Relaxed surfaces of Ba3Al4Zn (P63mc)

Miller indices refer to the conventional cell with roughly a = 6.0 Å, c = 14.7 Å. A slab's termination, or an adsorbate's site, needn't be the most stable one. Unless it was free, the lattice is the bulk crystal's, which may come from another functional.

A (0001) slab (16 Al, 12 Ba and 4 Zn atoms), relaxed in r2SCAN with the first 10 atoms held:
32
Lattice="6.2517 0 0 0 10.8283 0 0 0 29.6205" pbc="T T F"
Zn 3.126 1.805 12.998
Zn 0 7.219 12.998
Ba 0 3.609 13.134
Ba 3.126 9.024 13.134
Ba 0 0 14.81
Ba 3.126 5.414 14.81
Ba 3.126 1.805 16.456
Ba 0 7.219 16.456
Al 0 3.609 16.588
Al 3.126 9.024 16.588
Ba 0 10.818 8.328
Ba 0 3.845 9.378
Al 3.126 1.684 9.468
Ba 3.126 8.75 9.503
Al 0 7.307 9.79
Al 1.376 0.839 11.349
Al 4.876 0.839 11.349
Al 3.126 3.76 11.269
Al 1.781 6.134 11.41
Al 4.47 6.134 11.41
Al 0 9.349 11.47
Al 3.126 6.866 18.246
Al 1.337 10.133 18.286
Al 4.915 10.133 18.286
Al 1.735 4.544 18.378
Al 4.517 4.544 18.378
Al 0 1.69 18.453
Zn 3.126 8.936 19.728
Zn 0 3.762 20.19
Ba 0 7.506 20.168
Ba 3.126 1.524 20.335
Ba 3.126 5.386 21.381

A (0001) slab (8 Al, 6 Ba and 2 Zn atoms), relaxed in r2SCAN with the first 8 atoms held:
16
Lattice="6.2517 0 0 -3.1259 5.4142 0 0 0 27.9442" pbc="T T F"
Al 1.343 0.775 11.394
Al 4.909 0.775 11.394
Al 3.126 3.864 11.394
Zn 3.126 1.805 12.998
Ba 0 3.609 13.134
Ba 0 0 14.81
Ba 3.126 1.805 16.456
Al 0 3.609 16.588
Ba 0 0 8.187
Al 3.126 1.805 9.569
Ba 0 3.609 9.649
Al 0 1.551 18.324
Al -1.783 4.639 18.324
Al 1.783 4.639 18.324
Zn 0 3.609 19.803
Ba 3.126 1.805 20.248
